Relaxed surfaces of MnNiP (Pnma)

Miller indices refer to the conventional cell with roughly a = 6.0 Å, b = 3.6 Å, c = 6.8 Å. A slab's termination, or an adsorbate's site, needn't be the most stable one. Unless it was free, the lattice is the bulk crystal's, which may come from another functional.

A (210) slab (20 Mn, 20 Ni and 20 P atoms), relaxed in r2SCAN:
60
Lattice="6.7938 0 0 0 9.2663 0 0 0 24.6364" pbc="T T F"
P 2.507 2.221 7.125
P 0.89 6.854 7.125
Mn 1.217 4.401 7.395
Mn 2.18 9.035 7.395
Ni 0.449 1.754 7.802
Ni 2.948 6.387 7.801
Ni 3.775 3.848 7.957
Ni 6.415 8.481 7.957
Mn 4.576 1.296 8.142
Mn 5.614 5.929 8.143
P 5.924 3.47 8.226
P 4.266 8.103 8.226
P 0.838 0.313 9.431
P 2.559 4.946 9.431
Mn 2.212 2.458 9.652
Mn 1.185 7.091 9.652
Ni 0.396 4.475 9.962
Ni 3.001 9.108 9.962
Ni 6.339 2.052 10.132
Ni 3.852 6.686 10.132
Mn 4.582 4.062 10.48
Mn 5.608 8.695 10.48
P 4.246 1.576 10.682
P 5.944 6.209 10.682
P 0.856 3.07 11.676
P 2.541 7.703 11.677
Mn 1.157 0.591 11.889
Mn 2.24 5.225 11.889
Ni 2.977 2.62 12.227
Ni 0.42 7.254 12.227
Ni 3.817 0.154 12.409
Ni 6.374 4.787 12.409
Mn 5.636 2.183 12.748
Mn 4.554 6.816 12.748
P 4.253 4.337 12.96
P 5.938 8.97 12.96
P 2.547 1.198 13.954
P 0.85 5.831 13.954
Mn 1.186 3.345 14.157
Mn 2.211 7.978 14.157
Ni 0.455 0.722 14.504
Ni 2.942 5.355 14.504
Ni 3.793 2.932 14.674
Ni 6.398 7.565 14.674
Mn 4.582 0.316 14.984
Mn 5.609 4.95 14.984
P 5.956 2.461 15.205
P 4.235 7.094 15.205
P 2.528 3.937 16.41
P 0.87 8.57 16.41
Mn 2.217 1.478 16.494
Mn 1.18 6.111 16.494
Ni 0.379 3.559 16.679
Ni 3.019 8.192 16.68
Ni 6.345 1.02 16.835
Ni 3.846 5.653 16.835
Mn 4.614 3.005 17.241
Mn 5.577 7.639 17.241
P 4.287 0.553 17.512
P 5.904 5.186 17.511

A (112) slab (20 Mn, 20 Ni and 20 P atoms, net moment 2.5 μB), relaxed in r2SCAN:
60
Lattice="6.8779 0 0 -3.1405 9.1432 0 0 0 24.6122" pbc="T T F"
P -0.537 4.454 7.141
P 2.139 2.151 7.254
Ni 0.845 6.171 7.346
Mn 4.044 3.717 7.543
Mn 2.677 8.193 7.713
Ni 1.544 0.109 7.796
Mn -0.343 2.044 7.839
Ni 3.963 1.063 7.918
Mn -1.663 6.418 8.047
P 2.874 5.79 8.119
P 0.246 8.087 8.08
Ni 1.463 3.989 8.311
Ni -0.89 4.204 9.433
P 0.201 0.123 9.487
P 4.618 2.4 9.524
Mn 2.181 1.787 9.77
Mn 0.901 6.211 9.879
Ni 3.457 7.098 9.994
Ni -1.012 8.165 10.049
Mn 1.522 9.064 10.169
Mn 3.385 4.411 10.304
P 1.004 3.737 10.547
P -1.511 6.016 10.582
Ni -0.378 1.93 10.664
Ni 4.111 2.143 11.702
P 2.721 0.354 11.75
P 2.095 7.224 11.781
Mn -2.816 8.83 12.032
Mn -0.964 4.151 12.167
Ni 1.609 5.066 12.243
Ni 3.997 6.125 12.369
Mn -0.308 7.039 12.445
Mn 1.544 2.36 12.58
P 3.512 3.967 12.832
P 6.025 1.694 12.862
Ni 1.495 9.048 12.91
Ni 2.247 0.117 13.948
P 0.239 5.175 14.03
P -2.276 7.454 14.066
Mn 2.221 6.78 14.309
Mn 4.085 2.127 14.443
Ni -0.26 3.025 14.563
Ni 2.149 4.092 14.619
Mn 4.705 4.98 14.733
Mn 6.566 0.26 14.842
P 1.668 1.925 15.125
P 0.989 8.791 15.088
Ni -0.381 6.987 15.179
Ni 4.143 7.202 16.301
P 5.36 3.104 16.532
P 2.732 5.401 16.494
Mn 0.392 4.773 16.565
Ni 4.784 0.984 16.694
Mn 2.212 0.003 16.773
Ni 0.325 1.939 16.816
Mn 2.929 2.998 16.899
Mn 1.562 7.474 17.069
Ni 4.761 5.02 17.267
P 3.467 9.04 17.359
P -0.735 6.736 17.471

A (101) slab (12 Mn, 12 Ni and 12 P atoms, net moment 1.4 μB), relaxed in r2SCAN:
36
Lattice="3.5851 0 0 0 8.9782 0 0 0 26.3716" pbc="T T F"
P 0.896 6.853 7.076
Mn 2.689 8.566 7.27
Mn 0.896 4.43 7.511
Ni 2.689 2.285 7.973
P 0.896 1.043 8.079
Ni 2.689 6.176 8.362
Ni 0.896 7.948 9.147
P 2.689 4.114 9.204
Ni 0.896 2.804 9.665
Mn 2.689 0.774 10.089
Mn 0.896 5.496 10.33
P 2.689 7.311 10.341
P 0.896 1.661 11.579
Mn 2.689 3.499 11.595
Mn 0.896 8.214 11.869
Ni 2.689 6.171 12.266
P 0.896 4.855 12.702
Ni 2.689 1.048 12.815
Ni 0.896 2.789 13.556
P 2.689 7.961 13.67
Ni 0.896 6.644 14.106
Mn 2.689 4.602 14.502
Mn 0.896 0.338 14.777
P 2.689 2.176 14.792
P 0.896 5.505 16.031
Mn 2.689 7.319 16.042
Mn 0.896 3.063 16.283
Ni 2.689 1.033 16.707
Ni 2.689 4.867 17.224
P 0.896 8.702 17.168
Ni 0.896 6.64 18.01
P 2.689 2.794 18.292
Ni 0.896 1.553 18.398
Mn 2.689 8.386 18.861
Mn 0.896 4.249 19.102
P 2.689 5.962 19.295

A (212) slab (24 Mn, 24 Ni and 24 P atoms, net moment 2.1 μB), relaxed in r2SCAN:
72
Lattice="8.9782 0 0 3.8374 8.4343 0 0 0 25.4836" pbc="T T F"
P 11.836 7.521 7.168
Mn 9.415 1.109 7.355
Mn 3.069 5.134 7.793
Ni 6.792 0.782 7.862
P 2.179 2.821 7.907
P 5.501 4.979 7.927
Ni 4.87 7.076 7.982
Ni 2.794 0.686 8.297
Mn 4.602 2.709 8.333
Ni 10.078 6.86 8.421
P 4.874 0.17 8.697
Mn 7.326 6.531 8.844
P 7.946 2.274 8.924
Mn 9.387 4.281 8.98
Ni 6.67 3.967 9.562
Mn 12.065 8.164 9.696
Ni 1.023 1.777 9.802
P 5.505 8.022 9.845
P 11.15 5.799 10
Ni 2.788 3.63 10.081
Ni 6.155 1.479 10.184
Mn 4.625 5.653 10.224
Mn 3.509 1.12 10.786
P 4.867 3.213 10.809
P 7.965 5.243 10.876
Mn 9.313 7.363 10.885
Mn 8.196 2.759 11.482
Ni 6.658 6.995 11.484
Ni 10.012 4.787 11.661
P 7.301 0.45 11.836
P 1.659 2.621 11.772
Ni 11.77 6.697 11.968
Mn 0.772 0.288 12.086
Ni 6.185 4.509 12.098
Mn 3.492 4.144 12.694
P 4.859 6.251 12.68
Mn 5.486 1.951 12.789
P 7.956 8.279 12.804
Ni 2.793 1.586 13.386
Mn 8.207 5.807 13.398
Ni 10.024 7.833 13.516
P 10.656 5.646 13.648
P 7.319 3.474 13.712
Ni 7.945 1.308 13.823
Mn 9.76 3.336 14.002
Ni 6.158 7.534 14
P 1.013 0.853 14.607
Mn 3.502 7.167 14.599
P 4.112 2.882 14.674
Mn 5.47 4.975 14.698
Mn 4.353 0.442 15.26
Ni 2.823 4.616 15.3
Ni 6.19 2.465 15.403
P 6.806 0.296 15.483
P 7.31 6.507 15.639
Ni 7.955 4.318 15.681
Mn 9.728 6.365 15.788
Ni 2.308 2.128 15.922
Mn 8.569 1.814 16.504
P 10.01 3.821 16.559
Mn 5.489 7.999 16.64
P 4.105 5.925 16.787
Ni 11.715 7.669 17.062
Mn 4.376 3.387 17.151
Ni 6.184 5.409 17.187
Ni 7.946 7.453 17.502
P 3.477 1.116 17.557
P 6.8 3.274 17.576
Ni 11.164 5.314 17.621
Mn 5.909 0.961 17.691
Mn 8.542 4.986 18.129
P 9.957 7.009 18.316

A (310) slab (24 Mn, 24 Ni and 24 P atoms, net moment 0.1 μB), relaxed in r2SCAN:
72
Lattice="6.7938 0 0 0 12.2526 0 0 0 25.1489" pbc="T T F"
P 0.882 8.94 7.284
Mn 2.142 10.968 7.349
Ni 6.438 10.664 7.938
Mn 1.212 6.689 8.099
Ni 2.957 8.645 8.124
P 2.51 4.567 8.19
P 4.274 10.49 8.223
Mn 5.594 8.319 8.537
Ni 3.788 6.288 8.746
P 0.811 0.118 8.791
Mn 2.181 2.236 8.903
Ni 0.456 4.225 8.95
P 5.925 5.962 9.081
Mn 4.574 3.853 9.37
Ni 6.401 1.833 9.526
Ni 2.982 11.913 9.592
Mn 1.191 9.789 9.769
P 4.261 1.484 9.905
P 2.565 7.623 10.009
Mn 5.615 11.582 10.182
Ni 3.847 9.508 10.313
Ni 0.407 7.286 10.598
Mn 2.205 5.258 10.67
P 0.841 3.132 10.818
P 5.938 9.128 10.958
Ni 6.329 4.965 11.206
Mn 4.58 6.998 11.195
Mn 1.184 0.688 11.357
Ni 2.995 2.77 11.408
P 2.544 10.84 11.572
P 4.234 4.612 11.827
Ni 3.833 0.406 11.936
Mn 5.613 2.459 11.981
Ni 0.415 10.483 12.222
Mn 2.242 8.41 12.329
P 5.943 0.06 12.592
P 0.851 6.234 12.556
Mn 4.552 10.137 12.82
Ni 6.379 8.064 12.927
Mn 1.181 3.834 13.168
Ni 2.961 5.888 13.213
P 2.56 1.682 13.322
P 4.25 7.706 13.577
Ni 3.799 3.524 13.741
Mn 5.61 5.606 13.792
Ni 0.464 1.329 13.943
Mn 2.214 11.548 13.954
P 0.856 9.419 14.191
P 5.953 3.162 14.331
Mn 4.589 1.035 14.479
Ni 6.387 11.261 14.551
Ni 2.947 9.038 14.836
Mn 1.179 6.964 14.967
P 4.229 10.923 15.14
P 2.532 4.81 15.244
Mn 5.603 8.758 15.38
Ni 0.393 4.46 15.623
Ni 3.811 6.634 15.557
Mn 2.22 2.441 15.779
P 0.869 0.331 16.068
Ni 6.338 2.068 16.199
Mn 4.613 4.058 16.246
Ni 3.006 0.006 16.403
P 5.983 6.176 16.358
Mn 1.2 10.227 16.612
P 2.52 8.056 16.926
P 4.284 1.727 16.959
Ni 3.837 9.901 17.025
Mn 5.582 11.858 17.05
Ni 0.356 7.882 17.211
Mn 4.652 7.578 17.8
P 5.911 9.606 17.865

A (110) slab (16 Mn, 16 Ni and 16 P atoms, net moment 0.5 μB), relaxed in r2SCAN:
48
Lattice="6.7938 0 0 0 6.8779 0 0 0 26.6105" pbc="T T F"
P 0.841 0.998 7.232
Ni 2.877 0.406 7.745
Mn 5.665 6.744 7.947
Mn 2.157 2.926 8.093
Ni 6.404 2.349 8.503
P 2.518 5.28 8.522
P 4.264 1.844 8.593
Ni 0.436 4.681 9.129
Mn 4.554 4.117 9.358
Mn 1.172 0.352 9.63
Ni 3.844 6.626 9.901
P 0.856 2.751 10.241
P 5.936 6.014 10.289
Ni 3 2.128 10.554
Mn 5.602 1.559 10.912
Mn 2.24 4.725 11.086
Ni 6.361 4.113 11.485
P 2.548 0.234 11.717
P 4.244 3.516 11.827
Ni 0.412 6.501 12.093
Mn 4.557 5.925 12.441
Mn 1.171 2.186 12.629
Ni 3.813 1.607 12.982
P 5.93 1.009 13.346
P 0.864 4.597 13.265
Ni 2.981 3.999 13.629
Mn 5.623 3.42 13.981
Mn 2.237 6.559 14.17
Ni 6.382 5.983 14.517
P 2.55 2.09 14.783
P 4.246 5.372 14.894
Ni 0.433 1.493 15.126
Mn 4.554 0.881 15.524
Mn 1.191 4.047 15.699
Ni 3.793 3.478 16.057
P 0.858 6.47 16.322
P 5.938 2.855 16.369
Ni 2.95 5.858 16.71
Mn 5.622 5.254 16.98
Mn 2.24 1.489 17.252
Ni 6.358 0.925 17.482
P 2.53 3.762 18.017
P 4.276 0.326 18.088
Ni 0.39 3.258 18.108
Mn 4.636 2.68 18.517
Mn 1.129 5.74 18.663
Ni 3.917 5.2 18.866
P 5.953 4.609 19.378

A (113) slab (24 Mn, 24 Ni and 24 P atoms, net moment 0.9 μB), relaxed in r2SCAN with the first 29 atoms held:
72
Lattice="6.8779 0 0 -1.2718 11.4194 0 0 0 25.1463" pbc="T T F"
P 3.513 4.007 10.725
Ni 4.001 6.215 10.68
P -0.411 9.642 10.78
Mn 4.061 8.951 10.908
Mn -0.312 7.089 10.963
Ni 0.969 11.413 11.059
Ni 1.496 8.967 11.826
Mn 4.049 1.871 11.922
Mn 6.554 0.009 11.978
P 2.877 10.737 12.105
Ni -0.263 2.745 12.205
P 0.225 4.953 12.16
P 1.644 1.548 12.546
Ni 2.132 3.756 12.5
P 4.598 7.183 12.601
Mn 2.193 6.492 12.728
Mn 4.697 4.63 12.784
Ni -0.899 8.953 12.879
Ni -0.373 6.508 13.646
Mn 0.909 10.831 13.742
Mn 3.413 8.969 13.798
P 1.008 8.278 13.925
Ni 4.746 0.286 14.026
P 5.234 2.494 13.98
Ni 0.263 1.297 14.32
P 2.729 4.724 14.421
P 5.381 10.508 14.366
Mn 0.324 4.033 14.548
Mn 2.829 2.171 14.604
P 4.59 3.078 7.09
Mn 2.258 2.411 7.438
Mn 4.807 0.671 7.518
Ni 5.888 4.805 7.595
Ni 6.519 2.503 8.235
P 1.036 4.295 8.286
Mn 3.397 4.895 8.338
Mn 0.817 6.712 8.374
P 3.998 9.889 8.357
P 5.276 6.542 8.711
Ni 3.442 7.755 8.659
P 2.681 0.574 8.854
Ni 5.807 8.673 8.935
Mn 1.54 9.563 9.112
Mn -0.971 11.364 9.064
Ni 4.111 2.446 9.311
Ni 3.361 11.399 10.037
Mn 5.912 4.351 10.11
Mn 1.522 2.452 10.167
P 6.017 1.748 10.264
P 2.081 7.403 10.32
Ni 1.599 5.174 10.383
Ni 4.076 6.526 14.695
Ni 4.6 4.036 15.45
Mn 1.545 6.494 15.562
Mn 5.912 8.368 15.564
P 5.95 5.835 15.714
Ni 1.648 9.257 15.845
P 2.197 11.412 15.932
Ni 4.03 10.222 16.028
P 3.57 8.081 16.308
Mn 5.379 1.585 16.368
P 0.843 2.19 16.4
Mn -0.268 11.113 16.485
Ni 2.227 4.021 16.569
Ni 2.866 1.694 17.079
Mn -0.346 4.106 17.388
Mn 4.013 5.835 17.379
Ni -0.251 6.766 17.529
P 4.239 3.336 17.643
P 0.161 8.942 17.56
Ni 2.015 7.698 17.756
P 1.55 5.595 17.98

A (001) slab (8 Mn, 8 Ni and 8 P atoms), relaxed in r2SCAN:
24
Lattice="3.5851 0 0 0 5.8697 0 0 0 26.8048" pbc="T T F"
Mn 0.896 3.013 7.197
P 2.689 1.379 7.39
Ni 2.689 5.045 8.011
Ni 0.896 0.833 8.717
P 0.896 4.488 9.132
Mn 2.689 2.745 9.476
Mn 2.689 5.731 10.564
P 0.896 1.574 10.84
Ni 0.896 3.81 11.262
Ni 2.689 2.099 12.13
P 2.689 4.324 12.559
Mn 0.896 0.177 12.874
Mn 0.896 3.112 13.93
P 2.689 1.389 14.246
Ni 2.689 5.034 14.674
Ni 0.896 0.875 15.543
P 0.896 4.509 15.965
Mn 2.689 2.796 16.241
Mn 2.689 5.68 17.329
P 0.896 1.553 17.673
Ni 0.896 3.768 18.088
Ni 2.689 2.11 18.794
P 2.689 4.314 19.415
Mn 0.896 0.078 19.608

A (013) slab (24 Mn, 24 Ni and 24 P atoms), relaxed in r2SCAN:
72
Lattice="5.8697 0 0 0 12.7212 0 0 0 24.7516" pbc="T T F"
Mn 2.796 5.669 7.241
Mn 0.139 12.03 7.241
P 1.343 1.501 7.287
P 1.592 7.861 7.287
Ni 0.807 3.687 7.611
Ni 2.128 10.047 7.611
P 4.483 4.008 7.662
P 4.321 10.369 7.663
Ni 5.07 1.84 7.821
Ni 3.734 8.2 7.821
Mn 5.753 6.193 7.99
Mn 3.052 12.553 7.99
Mn 2.787 2.621 8.948
Mn 0.148 8.981 8.948
P 1.587 4.856 9.27
P 1.348 11.216 9.27
Ni 0.85 0.683 9.436
Ni 2.085 7.044 9.435
Ni 4.98 11.426 9.65
P 4.473 0.893 9.699
Ni 3.825 5.065 9.65
P 4.331 7.254 9.699
Mn 5.707 3.166 9.981
Mn 3.098 9.527 9.981
Mn 0.176 5.927 10.972
Mn 2.759 12.288 10.973
P 1.561 1.813 11.196
P 1.374 8.173 11.196
Ni 2.095 4 11.291
Ni 0.84 10.36 11.291
Ni 3.787 2.039 11.504
Ni 5.018 8.4 11.504
P 4.312 4.249 11.683
P 4.493 10.61 11.683
Mn 5.701 0.132 11.864
Mn 3.104 6.492 11.864
Mn 0.169 2.899 12.887
Mn 2.766 9.26 12.887
P 1.377 5.143 13.069
P 1.558 11.503 13.069
Ni 2.083 0.992 13.247
Ni 0.852 7.352 13.247
Ni 5.03 5.392 13.46
Ni 3.775 11.753 13.46
P 4.309 1.218 13.555
P 4.496 7.579 13.555
Mn 3.111 3.464 13.779
Mn 5.693 9.825 13.779
Mn 2.772 6.225 14.77
Mn 0.163 12.586 14.77
P 1.397 2.138 15.052
Ni 0.89 4.326 15.102
P 1.538 8.498 15.052
Ni 2.045 10.687 15.102
Ni 5.02 2.348 15.316
Ni 3.785 8.708 15.316
P 4.522 4.536 15.481
P 4.283 10.897 15.481
Mn 3.082 0.41 15.804
Mn 5.722 6.771 15.804
Mn 2.818 3.199 16.761
Mn 0.117 9.56 16.761
Ni 0.799 1.191 16.93
Ni 2.135 7.552 16.93
P 1.548 5.383 17.089
Ni 3.742 5.705 17.14
P 1.387 11.744 17.089
Ni 5.063 12.065 17.14
P 4.526 1.53 17.465
Mn 5.731 3.722 17.51
P 4.278 7.891 17.465
Mn 3.073 10.083 17.51

A (010) slab (12 Mn, 12 Ni and 12 P atoms), relaxed in r2SCAN:
36
Lattice="5.8697 0 0 0 6.7938 0 0 0 23.2427" pbc="T T F"
P 4.289 0.829 7.017
P 1.355 2.568 7.017
Mn 2.759 4.527 7.193
Mn 5.694 5.664 7.192
Ni 2.105 0.478 7.313
Ni 5.04 2.919 7.313
Mn 0.149 1.187 8.922
Mn 3.083 2.21 8.922
P 4.511 4.251 8.93
P 1.576 5.94 8.93
Ni 0.87 3.823 8.958
Ni 3.805 6.368 8.958
Ni 2.081 0.424 10.719
P 4.317 0.855 10.739
P 1.382 2.542 10.739
Ni 5.016 2.973 10.719
Mn 2.764 4.559 10.708
Mn 5.699 5.632 10.708
Mn 0.17 1.162 12.534
Mn 3.105 2.235 12.534
Ni 0.854 3.821 12.523
P 4.488 4.252 12.504
P 1.553 5.939 12.504
Ni 3.789 6.37 12.523
Ni 2.065 0.426 14.284
P 4.293 0.854 14.313
P 1.359 2.543 14.313
Ni 4.999 2.971 14.284
Mn 2.786 4.583 14.321
Mn 5.721 5.607 14.321
Ni 0.829 3.875 15.929
Ni 3.764 6.316 15.929
Mn 3.111 2.267 16.05
Mn 0.176 1.13 16.05
P 4.515 4.226 16.226
P 1.58 5.965 16.226

A (211) slab (20 Mn, 20 Ni and 20 P atoms, net moment 4.8 μB), relaxed in r2SCAN:
60
Lattice="7.6817 0 0 -3.3463 8.6409 0 0 0 24.6038" pbc="T T F"
Ni 6.244 0.629 7.457
P 1.17 4.79 7.615
P 5.107 4.708 7.808
Mn 4.538 7.13 7.765
P 4.224 1.09 7.952
Mn 2.264 2.587 7.987
Ni -0.719 5.841 8.031
P 0.553 0.965 8.127
Mn -0.631 3.205 8.051
Ni -0.902 8.473 8.153
Mn 1.514 7.259 8.275
Ni 3.086 5.026 8.759
Ni 4.643 2.962 9.205
P -0.533 7.08 9.821
Mn 6.114 0.792 9.884
P 3.328 6.95 9.95
Mn 0.669 4.843 10.097
Ni -2.496 8.209 10.115
Ni 0.78 2.127 10.185
Mn 5.386 5.444 10.184
P 2.683 3.356 10.327
Mn 3.225 0.92 10.41
P -1.177 3.233 10.483
Ni 1.368 7.343 11.009
Ni 2.968 5.285 11.454
P 1.173 0.785 11.97
Mn 4.463 3.079 11.972
P 5.009 0.648 12.118
Ni 6.891 1.853 12.262
Ni -0.883 4.461 12.342
Mn -1.067 7.189 12.254
Mn 3.729 7.766 12.35
P 1 5.666 12.486
Mn 1.545 3.235 12.632
P 4.836 5.529 12.634
Ni 3.04 1.029 13.149
Ni 1.294 7.612 13.595
P -0.496 3.081 14.12
Mn 2.783 5.394 14.194
P 3.326 2.958 14.277
Mn 0.623 0.87 14.42
Ni 5.228 4.187 14.418
Mn 5.34 1.472 14.506
Ni -2.523 6.746 14.489
Mn -0.105 5.522 14.72
P -0.665 8.005 14.654
P 3.195 7.875 14.783
Ni 1.366 3.352 15.399
Ni 2.922 1.288 15.845
Mn 1.148 7.696 16.329
P 5.455 5.349 16.477
Ni 3.564 6.482 16.451
Ni 6.728 0.473 16.573
Mn -1.042 3.109 16.553
Mn 3.745 3.727 16.617
P 1.785 5.224 16.651
P 0.901 1.606 16.796
Mn -1.875 7.825 16.838
P 4.838 1.524 16.989
Ni -0.235 5.685 17.146

A (021) slab (24 Mn, 24 Ni and 24 P atoms, net moment 0.4 μB), relaxed in r2SCAN:
72
Lattice="5.8697 0 0 0 14.0526 0 0 0 25.2748" pbc="T T F"
Mn 5.64 13.187 7.4
P 4.297 1.102 7.619
Ni 2.112 0.734 7.798
P 1.349 2.813 7.994
Mn 3.098 9.374 8.23
Ni 5.049 3.048 8.388
P 4.481 11.297 8.389
Ni 0.81 10.977 8.61
Mn 2.785 4.624 8.666
Mn 5.758 5.623 8.905
P 1.635 12.965 8.867
Ni 3.79 13.389 9.115
P 4.299 7.498 9.17
Ni 2.096 7.17 9.42
Mn 0.157 0.936 9.497
P 1.275 9.18 9.737
Mn 3.097 1.939 9.758
Ni 4.982 9.605 9.936
Ni 0.886 3.474 10.202
P 4.519 3.89 10.295
Mn 2.783 11.207 10.337
Mn 5.671 12.24 10.593
P 1.578 5.522 10.726
Ni 3.815 5.933 10.829
Ni 2.071 13.765 10.981
P 4.304 0.148 11.134
Mn 0.122 7.483 11.2
Mn 3.111 8.498 11.453
P 1.389 1.76 11.562
Ni 5.019 2.191 11.681
Ni 0.862 10.017 11.847
P 4.5 10.438 11.977
Mn 2.772 3.736 12.066
Mn 5.694 4.774 12.355
P 1.547 12.07 12.399
Ni 3.782 12.491 12.509
Ni 2.087 6.301 12.766
P 4.322 6.722 12.876
Mn 0.176 14.018 12.92
Mn 3.097 1.003 13.209
P 1.369 8.354 13.298
Ni 5.008 8.775 13.427
Ni 0.851 2.549 13.594
P 4.481 2.98 13.713
Mn 2.759 10.295 13.822
P 1.566 4.592 14.14
Mn 5.747 11.31 14.074
Ni 3.799 5.027 14.294
Ni 2.054 12.859 14.446
P 4.292 13.271 14.549
Mn 0.198 6.552 14.682
Mn 3.086 7.586 14.938
P 1.351 0.85 14.98
Ni 4.984 1.266 15.072
Ni 0.887 9.187 15.339
Mn 2.772 2.801 15.517
P 4.595 9.612 15.537
Mn 5.713 3.804 15.778
Ni 3.773 11.622 15.855
P 1.57 11.294 16.104
Ni 2.08 5.403 16.16
P 4.235 5.827 16.408
Mn 0.112 13.169 16.369
Mn 3.084 0.115 16.608
Ni 5.059 7.815 16.665
Ni 0.821 1.691 16.887
P 1.389 7.496 16.886
Mn 2.772 9.418 17.045
P 4.521 1.927 17.281
Ni 3.757 4.006 17.477
P 1.573 3.638 17.656
Mn 0.229 5.605 17.875
